Relaxed structures from a DFT study of gaseous GeMeEt; name: ethyl(methyl)germanium

They can include metastable forms and fragments. An ion may have rearranged or come apart. Learned potentials proposed many of the starting structures.

The neutral form of GeMeEt (3 C, 1 Ge and 8 H atoms, singlet), relaxed in ωB97X-D3(BJ):
12
pbc="F F F"
Ge 0.879 1.027 0.467
C 2.216 0.084 -0.664
H 1.803 -0.224 -1.629
H 3.127 0.664 -0.821
H 2.492 -0.834 -0.126
C -1.925 0.091 0.798
C -0.656 -0.142 -0.021
H -2.756 -0.538 0.463
H -2.252 1.133 0.733
H -1.757 -0.125 1.857
H -0.839 0.052 -1.088
H -0.33 -1.188 0.03

The cation of GeMeEt (3 C, 1 Ge and 8 H atoms, charge +1, doublet), relaxed in ωB97X-D3(BJ):
12
pbc="F F F"
Ge -1.005 -0.795 -0.827
C -1.09 1.027 -1.464
H -0.069 1.337 -1.709
H -1.459 1.645 -0.637
H -1.738 1.13 -2.332
C 1.158 -0.129 0.947
C 0.072 -1.192 0.751
H 1.877 -0.12 0.125
H 0.74 0.873 1.06
H 1.71 -0.362 1.861
H 0.462 -2.207 0.654
H -0.659 -1.207 1.571

The anion of GeMeEt (3 C, 1 Ge and 8 H atoms, charge -1, doublet), relaxed in ωB97X-D3(BJ):
12
pbc="F F F"
Ge 0.776 1.105 0.59
C 2.242 0.302 -0.599
H 1.944 0.324 -1.656
H 3.18 0.858 -0.499
H 2.436 -0.744 -0.329
C -1.979 -0.071 0.691
C -0.627 -0.273 0.011
H -2.742 -0.804 0.388
H -2.374 0.928 0.47
H -1.876 -0.132 1.78
H -0.74 -0.216 -1.08
H -0.24 -1.277 0.233
